Relaxed point defects in NiO (Fm-3m)

Each is one defect in a periodic cell, named by the atoms that it adds and removes. Nearby atoms may have rearranged, and its site needn't be the most stable one. Unless it was free, the lattice is the bulk crystal's, which may come from another functional.

One O vacancy (Ni48O47), relaxed in r2SCAN:
95
Lattice="-4.1683 -4.1683 -8.3365 8.3365 -4.1683 4.1683 8.3589 -10.3983 14.5665" pbc="T T T"
O 0.004 -6.247 -4.173
O 0.009 -8.328 -2.092
Ni 2.092 -8.324 -2.089
O 4.18 -8.324 -2.08
Ni 0.011 -6.245 -2.093
O 2.096 -6.249 -2.088
O 0.005 -4.163 -2.091
O 4.175 -10.416 -0.007
Ni 6.258 -10.413 -0.012
O 2.087 -8.33 -0.004
Ni 4.163 -8.341 0.005
O 6.248 -8.325 -0.012
O 4.181 -6.256 -0.012
Ni 2.095 -6.246 -0.015
O 2.091 -4.163 -0.005
Ni 6.263 -12.494 2.077
O 2.094 -10.409 2.073
Ni 4.177 -10.414 2.077
O 6.261 -10.409 2.073
Ni 2.09 -8.326 2.082
O 4.174 -8.33 2.078
Ni 6.258 -8.325 2.076
O 2.098 -6.242 2.071
Ni 4.182 -6.246 2.075
O 6.256 -6.25 2.074
Ni 2.093 -4.156 2.077
O 4.174 -4.163 2.078
O 2.088 -2.072 2.081
Ni 4.192 -12.488 4.164
O 6.265 -12.491 4.162
Ni 8.339 -12.494 4.161
O 4.18 -10.409 4.159
Ni 6.263 -10.416 4.159
O 8.347 -10.411 4.157
Ni 4.174 -8.327 4.16
O 6.26 -8.331 4.162
Ni 8.344 -8.327 4.159
O 4.176 -6.244 4.159
Ni 6.259 -6.247 4.159
O 8.341 -6.245 4.163
Ni 4.175 -4.161 4.161
O 6.258 -4.164 4.164
Ni 4.192 -14.564 6.23
Ni 8.351 -14.573 6.238
O 8.341 -12.484 6.248
Ni 4.185 -10.406 6.238
O 6.273 -10.415 6.247
Ni 8.359 -10.399 6.231
O 4.181 -8.326 6.24
Ni 6.264 -8.328 6.248
O 8.346 -8.325 6.242
Ni 4.179 -6.242 6.243
O 6.264 -6.241 6.244
Ni 8.349 -6.242 6.246
O 6.272 -14.545 6.257
O 4.212 -12.485 6.257
Ni 6.289 -12.468 6.34
O 10.44 -16.654 8.317
Ni 8.352 -16.638 8.314
Ni 10.425 -14.565 8.32
Ni 6.255 -14.462 8.334
O 8.332 -14.546 8.317
Ni 8.249 -12.468 8.3
O 10.426 -12.491 8.324
Ni 6.289 -10.508 8.299
O 8.342 -10.416 8.315
Ni 10.429 -10.416 8.325
O 6.265 -8.332 8.323
Ni 8.341 -8.33 8.326
O 10.426 -8.331 8.328
Ni 6.26 -6.248 8.327
Ni 6.255 -12.503 10.294
Ni 10.455 -16.651 10.405
Ni 8.359 -14.565 10.396
O 10.44 -14.569 10.401
O 8.333 -12.485 10.377
Ni 10.425 -12.487 10.397
O 6.272 -10.425 10.377
Ni 8.352 -10.406 10.404
O 10.431 -10.408 10.408
Ni 6.269 -8.333 10.397
O 8.349 -8.327 10.409
Ni 12.632 -16.67 12.502
Ni 10.456 -14.573 12.482
O 12.548 -14.593 12.485
Ni 8.352 -12.482 12.47
O 10.44 -12.485 12.485
Ni 12.528 -12.501 12.488
O 8.356 -10.401 12.485
Ni 10.437 -10.397 12.5
O 12.516 -10.409 12.494
Ni 12.53 -14.566 14.564
Ni 10.443 -12.469 14.573
O 12.524 -12.485 14.569
Ni 14.611 -14.574 16.639
